Relaxed structures from a DFT study of interstitial Si at the Si core of the Frank partial of vacancy type in SiC (P63mc)

They can include metastable forms and reference structures, such as a clean host or a free molecule. Learned potentials proposed many of the starting structures, and made any amorphous part.

The defect in the dipole's cell (C360Si361, charge +3, net moment 1 μB), relaxed in r2SCAN:
721
Lattice="15.9459 -19.0004 0.0069 16.0182 19.0004 0.1043 0 0 12.3107" pbc="T T T"
Si 21.271 -10.864 0.048
C 15.938 -9.082 0.036
Si 14.178 -8.384 0.029
C 14.193 -6.503 0.05
Si 10.663 -5.59 0.022
C 21.262 -8.97 0.055
Si 19.478 -8.424 0.051
Si 24.805 -8.011 0.075
C 19.487 -6.535 0.067
C 24.813 -6.126 0.079
Si 15.978 -5.939 0.063
Si 21.239 -5.846 0.077
Si 26.543 -5.254 0.084
C 16.02 -4.066 0.09
C 21.252 -3.978 0.085
C 10.707 -3.72 0.067
Si 17.777 -3.44 0.092
Si 12.543 -3.348 0.094
Si 22.983 -3.28 0.093
C 26.521 -3.276 0.087
C 17.831 -1.564 0.119
Si 16.094 -0.937 0.131
Si 21.238 -0.926 0.133
C 16.091 0.93 0.146
Si 19.459 1.564 0.09
C 8.983 2.879 0.115
C 24.675 3.003 0.094
C 14.269 3.414 0.14
C 19.454 3.428 0.096
Si 10.725 3.766 0.143
Si 21.208 3.993 0.088
Si 16.004 4.065 0.121
C 10.683 5.621 0.11
Si 7.12 5.767 0.068
C 15.996 5.935 0.105
Si 12.452 6.389 0.109
Si 17.755 6.578 0.095
C 7.133 7.676 0.069
C 12.467 8.266 0.095
C 17.766 8.465 0.085
Si 10.661 8.699 0.092
Si 15.992 9.079 0.088
C 10.667 10.584 0.083
Si 14.192 11.548 0.083
C 12.672 -1.518 0.166
C 23.041 -1.413 0.174
Si 10.973 -0.87 0.231
Si 14.36 1.555 0.177
C 11.03 0.919 0.274
Si 9.226 1.05 0.388
Si 24.273 1.219 0.441
Si 6.344 0.245 1.229
C 8.004 -3.336 1.408
Si 4.479 -2.314 1.435
C 4.513 -0.358 1.368
C 16.806 -16.756 1.498
C 18.627 -14.195 1.533
C 13.237 -14.062 1.527
Si 15.039 -13.497 1.532
C 9.729 -11.132 1.533
Si 13.284 -10.847 1.548
C 7.95 -8.403 1.511
Si 11.514 -8.17 1.547
C 6.174 -5.687 1.486
Si 7.978 -5.245 1.469
C 2.659 -2.909 1.469
Si 0.836 0.321 1.467
Si 22.118 1.528 1.548
C 6.354 2.294 1.483
Si 2.681 2.885 1.488
Si 20.413 -13.504 1.555
C 15.043 -11.582 1.554
C 20.409 -11.573 1.58
Si 18.613 -10.99 1.569
C 18.604 -9.09 1.585
C 13.265 -8.954 1.562
C 23.932 -8.72 1.613
Si 16.832 -8.462 1.581
Si 22.123 -8.287 1.603
C 16.845 -6.571 1.6
C 22.125 -6.416 1.614
C 11.518 -6.285 1.561
Si 18.609 -5.937 1.609
Si 13.337 -5.848 1.591
Si 23.871 -5.691 1.623
C 18.64 -4.062 1.627
C 13.389 -3.995 1.629
C 23.846 -3.866 1.627
Si 15.169 -3.427 1.634
Si 20.384 -3.402 1.634
Si 9.817 -3.029 1.61
Si 25.509 -2.972 1.63
C 29.154 -2.942 1.621
C 30.953 -0.317 1.605
Si 27.288 0.497 1.614
C 27.385 2.483 1.621
Si 29.216 3.011 1.616
Si 8.032 3.327 1.629
C 22.055 3.368 1.621
Si 23.846 3.775 1.618
Si 18.609 4.064 1.64
C 8.029 5.234 1.619
C 23.925 5.614 1.629
C 13.361 5.85 1.65
C 18.626 5.935 1.632
Si 25.746 5.971 1.624
Si 9.775 6.116 1.643
Si 15.114 6.545 1.641
Si 20.398 6.512 1.623
C 9.799 8 1.631
Si 7.987 8.397 1.612
C 15.121 8.428 1.629
C 20.415 8.388 1.618
Si 23.995 8.71 1.623
Si 13.329 8.95 1.631
Si 18.654 9.077 1.621
C 13.326 10.849 1.621
C 18.652 10.972 1.612
Si 11.52 11.312 1.619
Si 22.209 11.403 1.609
Si 16.872 11.627 1.615
C 11.513 13.24 1.618
C 16.866 13.547 1.606
Si 13.251 14.082 1.615
Si 18.661 14.165 1.594
Si 15.022 16.743 1.6
C 15.246 -1.56 1.667
C 20.434 -1.537 1.671
Si 24.206 -1.134 1.67
Si 13.526 -0.918 1.701
Si 18.679 -0.937 1.658
C 25.374 0.382 1.702
C 13.54 0.925 1.724
C 18.676 0.931 1.654
Si 16.927 1.568 1.674
C 11.662 3.329 1.692
C 16.869 3.442 1.657
Si 13.392 4.001 1.676
C 9.929 -1.185 1.801
Si 11.812 1.517 1.787
C 8.759 -0.106 2.058
C 7.309 -0.579 2.581
Si 7.19 -2.534 2.903
Si 3.587 0.309 2.94
C 14.062 -16.708 3.049
Si 15.896 -16.102 3.044
C 8.837 -5.969 3.026
Si 5.326 -4.961 3.019
C 5.362 -3.011 2.981
C 1.757 -0.33 2.988
C 3.601 2.241 3.017
Si 5.408 2.922 3.034
C 15.922 -14.18 3.067
Si 17.721 -13.553 3.076
Si 12.383 -13.328 3.07
C 17.723 -11.635 3.103
C 12.378 -11.417 3.085
Si 15.945 -10.977 3.098
Si 21.27 -10.869 3.129
Si 10.636 -10.594 3.075
C 15.938 -9.082 3.115
C 21.26 -8.979 3.138
C 10.601 -8.703 3.08
Si 14.178 -8.383 3.107
Si 19.477 -8.427 3.131
Si 8.851 -7.869 3.05
C 14.194 -6.503 3.128
C 19.486 -6.537 3.147
Si 15.979 -5.94 3.142
Si 10.662 -5.591 3.1
C 10.706 -3.72 3.145
Si 30.019 0.343 3.145
C 5.389 4.884 3.087
Si 7.12 5.766 3.147
C 7.134 7.675 3.149
C 21.311 10.839 3.149
Si 19.548 11.58 3.148
C 14.173 13.486 3.149
C 19.545 13.499 3.134
Si 15.958 14.176 3.142
C 15.945 16.105 3.13
Si 17.764 16.742 3.111
Si 24.806 -8.021 3.157
C 24.812 -6.144 3.161
Si 21.24 -5.856 3.156
Si 26.537 -5.253 3.166
C 16.021 -4.067 3.168
C 21.256 -3.985 3.168
Si 17.779 -3.442 3.169
Si 12.542 -3.348 3.171
Si 22.995 -3.315 3.179
C 26.509 -3.312 3.169
Si 28.203 -2.346 3.156
C 17.828 -1.567 3.185
C 12.669 -1.518 3.243
C 23.153 -1.403 3.202
Si 16.093 -0.938 3.202
Si 21.346 -0.909 3.181
C 28.116 -0.29 3.161
C 16.088 0.928 3.207
C 21.336 0.933 3.16
Si 24.798 1.221 3.216
Si 14.359 1.555 3.247
Si 19.534 1.565 3.176
C 8.983 2.88 3.192
C 24.647 3.027 3.172
Si 26.573 3.294 3.163
C 14.27 3.415 3.215
C 19.466 3.429 3.175
Si 10.725 3.766 3.22
Si 21.21 4.01 3.162
Si 16.006 4.065 3.195
C 26.585 5.203 3.17
C 10.683 5.621 3.188
C 15.997 5.936 3.18
C 21.261 5.86 3.159
Si 23.06 6.333 3.157
Si 12.452 6.389 3.186
Si 17.756 6.578 3.17
C 23.075 8.198 3.158
C 12.468 8.265 3.173
C 17.767 8.465 3.161
Si 10.663 8.699 3.168
Si 21.32 8.953 3.156
Si 15.992 9.08 3.165
C 10.67 10.584 3.158
C 15.985 10.979 3.155
Si 14.189 11.55 3.156
Si 10.971 -0.87 3.309
C 11.029 0.919 3.351
Si 9.225 1.05 3.465
Si 6.345 0.245 4.305
C 4.514 -0.358 4.443
Si 7.977 -5.246 4.547
C 8.004 -3.336 4.486
C 2.658 -2.91 4.543
Si 4.479 -2.315 4.511
Si 0.833 0.318 4.536
C 16.801 -16.759 4.575
C 18.625 -14.196 4.612
C 13.234 -14.064 4.606
Si 15.036 -13.5 4.61
Si 20.412 -13.505 4.635
C 15.042 -11.585 4.631
C 9.732 -11.125 4.613
Si 18.612 -10.991 4.649
Si 13.284 -10.846 4.629
C 13.265 -8.953 4.64
C 7.949 -8.404 4.59
Si 11.514 -8.17 4.626
C 11.518 -6.285 4.639
C 6.174 -5.687 4.565
C 6.355 2.294 4.561
Si 2.678 2.884 4.566
C 20.409 -11.573 4.661
C 18.605 -9.09 4.666
C 23.934 -8.717 4.697
Si 16.832 -8.463 4.661
Si 22.125 -8.286 4.683
C 16.846 -6.571 4.68
C 22.129 -6.415 4.695
Si 18.611 -5.936 4.689
Si 13.337 -5.848 4.668
Si 23.877 -5.694 4.703
C 18.643 -4.06 4.705
C 13.389 -3.995 4.706
C 23.86 -3.873 4.715
Si 15.169 -3.427 4.71
Si 20.39 -3.399 4.706
Si 9.816 -3.029 4.688
Si 25.519 -2.969 4.721
C 29.164 -2.957 4.677
C 15.244 -1.559 4.739
C 20.448 -1.535 4.693
Si 24.209 -1.124 4.744
Si 18.684 -0.935 4.708
C 30.949 -0.323 4.666
Si 27.273 0.491 4.728
C 18.653 0.932 4.695
Si 16.915 1.568 4.729
C 27.378 2.481 4.703
Si 29.208 3.006 4.697
Si 8.033 3.327 4.707
C 16.866 3.443 4.73
C 22.044 3.399 4.704
Si 23.832 3.833 4.694
Si 18.606 4.067 4.714
C 8.03 5.234 4.697
C 23.918 5.656 4.688
C 13.361 5.851 4.727
C 18.626 5.937 4.707
Si 25.747 5.98 4.716
Si 9.775 6.117 4.72
Si 15.115 6.544 4.718
Si 20.398 6.519 4.7
C 9.8 8.001 4.708
Si 7.988 8.399 4.692
C 15.122 8.428 4.706
C 20.415 8.393 4.696
Si 23.995 8.708 4.702
Si 13.33 8.949 4.708
Si 18.654 9.078 4.698
C 13.327 10.848 4.697
C 18.651 10.973 4.689
Si 11.521 11.311 4.697
Si 22.209 11.403 4.688
Si 16.871 11.627 4.691
C 11.515 13.233 4.696
C 16.864 13.547 4.68
Si 13.252 14.075 4.685
Si 18.66 14.164 4.67
Si 15.023 16.738 4.665
Si 13.525 -0.917 4.776
C 25.322 0.418 4.79
C 13.54 0.926 4.796
Si 22.09 1.56 4.769
C 11.662 3.33 4.769
Si 13.392 4.001 4.751
C 9.928 -1.185 4.879
Si 11.812 1.517 4.863
C 8.759 -0.106 5.136
C 7.308 -0.578 5.659
Si 7.189 -2.534 5.981
Si 3.591 0.309 6.013
Si 24.212 1.394 5.951
C 14.053 -16.725 6.125
Si 15.892 -16.107 6.123
C 15.917 -14.186 6.145
Si 8.851 -7.87 6.13
C 8.837 -5.97 6.105
Si 5.325 -4.961 6.097
C 5.361 -3.011 6.059
C 1.767 -0.33 6.056
C 3.603 2.241 6.093
Si 5.409 2.922 6.111
Si 17.718 -13.554 6.155
Si 12.376 -13.332 6.15
C 17.72 -11.636 6.181
C 12.381 -11.417 6.164
Si 15.941 -10.982 6.177
Si 21.272 -10.862 6.21
Si 10.638 -10.595 6.156
C 15.937 -9.085 6.194
C 21.265 -8.968 6.221
C 10.601 -8.703 6.16
Si 14.177 -8.384 6.186
Si 19.48 -8.423 6.21
Si 24.805 -8.005 6.245
C 14.193 -6.503 6.206
C 19.491 -6.534 6.228
Si 15.978 -5.938 6.22
Si 21.246 -5.845 6.234
Si 10.662 -5.591 6.178
Si 26.548 -5.251 6.246
C 16.02 -4.065 6.244
C 21.266 -3.978 6.249
C 10.706 -3.72 6.223
Si 17.778 -3.439 6.242
Si 12.543 -3.348 6.248
C 26.544 -3.306 6.248
Si 28.241 -2.369 6.211
C 17.828 -1.563 6.245
C 23.075 -1.428 6.227
Si 21.269 -0.909 6.228
C 28.171 -0.346 6.206
Si 30.043 0.329 6.211
C 21.133 0.926 6.223
Si 19.427 1.567 6.244
C 24.664 3.136 6.195
Si 26.518 3.269 6.239
Si 21.195 4.021 6.243
C 5.39 4.884 6.164
Si 7.12 5.767 6.224
C 21.254 5.865 6.243
Si 23.059 6.325 6.242
Si 17.756 6.579 6.247
C 7.134 7.676 6.227
C 23.075 8.192 6.241
C 17.768 8.466 6.239
Si 10.661 8.701 6.245
Si 21.32 8.951 6.237
Si 15.993 9.08 6.242
C 10.668 10.587 6.235
C 21.311 10.838 6.228
C 15.986 10.979 6.233
Si 14.191 11.548 6.233
Si 19.547 11.58 6.226
C 14.176 13.484 6.223
C 19.544 13.499 6.212
Si 15.96 14.175 6.217
C 15.949 16.103 6.201
Si 17.767 16.742 6.184
C 24.816 -6.119 6.253
Si 23.005 -3.291 6.254
C 12.672 -1.517 6.32
Si 16.092 -0.935 6.27
C 16.084 0.932 6.276
Si 14.356 1.556 6.32
C 8.984 2.88 6.27
C 14.268 3.415 6.291
C 19.445 3.435 6.255
Si 10.726 3.766 6.298
Si 16.003 4.065 6.27
C 26.596 5.201 6.251
C 10.684 5.622 6.266
C 15.997 5.936 6.256
Si 12.452 6.39 6.263
C 12.467 8.267 6.25
Si 10.972 -0.87 6.386
C 11.031 0.919 6.428
Si 9.226 1.05 6.543
Si 6.344 0.245 7.383
C 4.512 -0.358 7.521
C 16.809 -16.758 7.65
C 6.174 -5.687 7.643
Si 7.977 -5.246 7.625
C 8.004 -3.336 7.564
C 2.656 -2.908 7.621
Si 4.478 -2.314 7.589
Si 0.855 0.318 7.605
C 6.356 2.294 7.638
Si 2.683 2.885 7.641
C 18.628 -14.195 7.688
C 13.214 -14.099 7.682
Si 15.025 -13.518 7.688
Si 20.413 -13.503 7.711
C 15.035 -11.596 7.709
C 20.409 -11.571 7.738
C 9.727 -11.134 7.69
Si 18.612 -10.989 7.726
Si 13.282 -10.848 7.705
C 18.605 -9.088 7.743
C 13.265 -8.954 7.719
Si 16.831 -8.462 7.737
C 7.949 -8.407 7.669
Si 11.514 -8.17 7.704
C 11.519 -6.284 7.717
Si 13.337 -5.847 7.746
C 30.997 -0.322 7.728
C 23.654 0.947 7.66
Si 21.922 1.541 7.748
Si 18.659 14.165 7.748
Si 15.043 16.739 7.742
C 23.936 -8.714 7.774
Si 22.138 -8.259 7.762
C 16.845 -6.571 7.757
C 22.157 -6.369 7.775
Si 18.609 -5.934 7.765
Si 23.914 -5.597 7.791
C 18.637 -4.06 7.781
C 13.389 -3.993 7.783
C 23.943 -3.702 7.813
Si 15.17 -3.425 7.786
Si 20.38 -3.398 7.78
Si 9.817 -3.028 7.766
C 29.182 -2.962 7.756
Si 25.699 -2.843 7.832
C 15.251 -1.557 7.816
C 20.404 -1.537 7.762
Si 18.653 -0.931 7.783
Si 23.83 -0.824 7.806
Si 27.299 0.225 7.78
C 18.604 0.935 7.787
Si 16.885 1.571 7.816
C 27.288 2.371 7.775
Si 29.169 2.947 7.772
Si 8.034 3.327 7.785
C 11.662 3.33 7.846
C 16.855 3.446 7.811
C 22.032 3.372 7.777
Si 23.837 3.78 7.766
Si 13.392 4.001 7.829
Si 18.595 4.073 7.794
C 8.03 5.235 7.774
C 23.915 5.62 7.784
C 13.362 5.851 7.805
C 18.622 5.94 7.788
Si 25.745 5.965 7.788
Si 9.775 6.118 7.798
Si 15.116 6.544 7.795
Si 20.397 6.516 7.784
C 9.799 8.003 7.786
Si 7.987 8.402 7.769
C 15.124 8.427 7.784
C 20.415 8.39 7.778
Si 23.995 8.704 7.782
Si 13.332 8.948 7.786
Si 18.654 9.078 7.777
C 13.331 10.846 7.775
C 18.651 10.972 7.768
Si 11.527 11.306 7.772
Si 22.209 11.402 7.766
Si 16.871 11.628 7.769
C 11.527 13.222 7.772
C 16.863 13.548 7.759
Si 13.262 14.069 7.763
Si 13.529 -0.916 7.854
C 13.543 0.927 7.875
Si 11.813 1.517 7.941
C 9.93 -1.184 7.957
C 25.695 -0.94 8.124
C 8.761 -0.106 8.213
C 7.309 -0.578 8.736
C 5.36 -3.01 9.137
Si 7.189 -2.533 9.058
C 1.763 -0.328 9.141
Si 3.59 0.31 9.095
C 14.071 -16.72 9.199
Si 15.901 -16.101 9.194
C 15.922 -14.182 9.222
Si 17.721 -13.552 9.23
Si 12.373 -13.339 9.222
C 12.377 -11.422 9.239
Si 10.635 -10.6 9.231
C 10.601 -8.706 9.237
Si 8.851 -7.871 9.207
C 8.837 -5.97 9.182
Si 5.325 -4.96 9.175
C 3.604 2.242 9.171
Si 5.41 2.922 9.189
C 5.391 4.884 9.241
C 17.721 -11.635 9.257
Si 15.941 -10.982 9.251
Si 21.272 -10.858 9.283
C 15.936 -9.085 9.268
C 21.267 -8.959 9.292
Si 14.177 -8.384 9.262
Si 19.481 -8.419 9.285
Si 24.805 -8.003 9.313
C 14.193 -6.503 9.283
C 19.494 -6.527 9.302
C 24.823 -6.113 9.323
Si 15.977 -5.938 9.296
Si 21.249 -5.829 9.31
Si 10.662 -5.591 9.256
Si 26.569 -5.287 9.332
C 16.018 -4.065 9.322
C 21.268 -3.96 9.323
C 10.707 -3.72 9.3
Si 17.775 -3.439 9.321
C 26.595 -3.376 9.349
Si 12.544 -3.347 9.326
Si 28.304 -2.383 9.322
C 17.829 -1.563 9.336
Si 21.184 -0.911 9.316
C 28.343 -0.334 9.278
Si 30.117 0.331 9.276
C 21.107 0.928 9.281
Si 24.239 1.345 9.327
Si 19.403 1.574 9.326
C 8.984 2.879 9.348
Si 26.535 3.245 9.317
C 19.441 3.438 9.334
Si 21.2 4.002 9.319
C 26.591 5.182 9.321
C 10.684 5.622 9.343
Si 7.12 5.768 9.301
C 21.257 5.85 9.326
C 15.996 5.936 9.336
Si 23.062 6.31 9.326
Si 12.452 6.389 9.342
Si 17.754 6.579 9.327
C 7.133 7.678 9.303
C 23.075 8.182 9.321
C 12.467 8.268 9.328
C 17.767 8.466 9.318
Si 10.661 8.703 9.324
Si 21.321 8.949 9.316
Si 15.993 9.079 9.321
C 10.669 10.591 9.315
C 21.311 10.837 9.306
C 15.986 10.979 9.311
Si 14.191 11.547 9.314
Si 19.548 11.579 9.304
C 14.176 13.486 9.309
C 19.543 13.499 9.29
Si 15.96 14.177 9.299
C 15.949 16.107 9.288
Si 17.768 16.744 9.267
Si 22.991 -3.213 9.35
C 12.675 -1.517 9.398
C 22.959 -1.354 9.384
Si 16.091 -0.934 9.356
C 16.076 0.932 9.369
Si 14.351 1.556 9.405
C 24.667 3.093 9.357
C 14.265 3.415 9.372
Si 10.726 3.766 9.376
Si 16 4.066 9.352
Si 10.975 -0.87 9.464
C 11.033 0.919 9.507
Si 9.228 1.05 9.621
Si 25.641 -0.556 10.009
Si 6.344 0.246 10.462
C 8.004 -3.336 10.641
C 4.512 -0.357 10.601
C 16.809 -16.756 10.729
C 7.949 -8.408 10.746
C 6.174 -5.687 10.72
Si 7.977 -5.245 10.702
C 2.657 -2.907 10.702
Si 4.478 -2.314 10.668
Si 0.85 0.32 10.7
C 6.355 2.294 10.716
Si 2.683 2.886 10.719
C 18.628 -14.194 10.765
C 13.236 -14.067 10.759
Si 15.038 -13.5 10.765
Si 20.413 -13.502 10.787
C 15.042 -11.585 10.787
C 20.409 -11.57 10.812
C 9.728 -11.139 10.766
Si 18.612 -10.988 10.801
Si 13.283 -10.849 10.781
C 18.605 -9.087 10.817
C 13.265 -8.955 10.795
C 23.934 -8.714 10.846
Si 16.831 -8.462 10.812
Si 22.133 -8.266 10.836
Si 11.515 -8.171 10.78
C 16.844 -6.572 10.832
C 22.146 -6.379 10.848
C 11.519 -6.285 10.794
Si 18.607 -5.935 10.84
Si 13.337 -5.847 10.823
Si 9.817 -3.028 10.843
Si 25.589 -2.928 10.844
C 30.983 -0.318 10.838
Si 27.498 0.484 10.801
Si 21.981 1.502 10.776
Si 29.221 3.006 10.848
Si 7.986 8.401 10.845
C 18.651 10.972 10.846
Si 22.209 11.402 10.843
Si 16.871 11.628 10.848
C 16.864 13.549 10.839
Si 18.66 14.165 10.827
Si 15.044 16.742 10.838
Si 23.897 -5.629 10.856
C 18.633 -4.061 10.858
C 13.39 -3.994 10.861
C 23.906 -3.754 10.867
Si 15.17 -3.425 10.866
Si 20.374 -3.397 10.861
C 29.189 -2.96 10.87
C 15.252 -1.557 10.9
C 20.404 -1.535 10.887
Si 13.53 -0.917 10.935
Si 18.654 -0.933 10.885
C 18.617 0.933 10.879
Si 16.893 1.57 10.904
C 27.386 2.462 10.851
Si 8.033 3.327 10.862
C 11.662 3.329 10.926
C 22.062 3.337 10.856
C 16.858 3.445 10.891
Si 23.851 3.771 10.893
Si 13.392 4.001 10.909
Si 18.597 4.071 10.875
C 8.03 5.235 10.851
C 23.918 5.611 10.874
C 13.361 5.851 10.883
C 18.622 5.939 10.867
Si 25.746 5.959 10.863
Si 9.775 6.118 10.875
Si 15.115 6.543 10.875
Si 20.397 6.513 10.861
C 9.799 8.003 10.864
C 15.124 8.426 10.862
C 20.415 8.388 10.855
Si 23.995 8.702 10.858
Si 13.333 8.947 10.865
Si 18.654 9.077 10.855
C 13.333 10.844 10.855
Si 11.529 11.302 10.86
C 11.531 13.215 10.866
Si 13.264 14.069 10.856
C 9.93 -1.185 11.034
Si 23.614 -0.439 11.018
C 13.544 0.927 10.96
Si 11.814 1.517 11.022
C 8.761 -0.106 11.291
C 7.309 -0.578 11.814
Si 7.189 -2.533 12.136
C 5.361 -3.01 12.214
C 1.763 -0.328 12.226
Si 3.589 0.31 12.176
C 3.602 2.242 12.249
C 14.072 -16.706 12.281
Si 15.904 -16.099 12.275
C 15.924 -14.178 12.3
Si 17.723 -13.551 12.308
Si 12.377 -13.333 12.3
C 17.723 -11.634 12.334
C 12.378 -11.419 12.317
Si 15.945 -10.977 12.33
Si 10.636 -10.598 12.306
C 10.601 -8.705 12.313
Si 8.852 -7.87 12.282
C 8.837 -5.969 12.258
Si 5.326 -4.96 12.252
Si 5.409 2.922 12.266
C 5.39 4.884 12.318
Si 17.768 16.744 12.349
Si 28.235 -2.34 12.395
C 28.185 -0.293 12.401
Si 30.06 0.346 12.384
C 21.187 0.915 12.367
Si 26.538 3.255 12.394
C 26.591 5.185 12.398
C 21.26 5.845 12.394
Si 23.062 6.315 12.401
C 23.075 8.185 12.398
Si 21.321 8.95 12.392
C 21.312 10.837 12.383
C 15.986 10.979 12.389
Si 19.548 11.579 12.382
C 14.179 13.485 12.392
C 19.545 13.499 12.368
Si 15.961 14.177 12.38
C 15.951 16.107 12.374
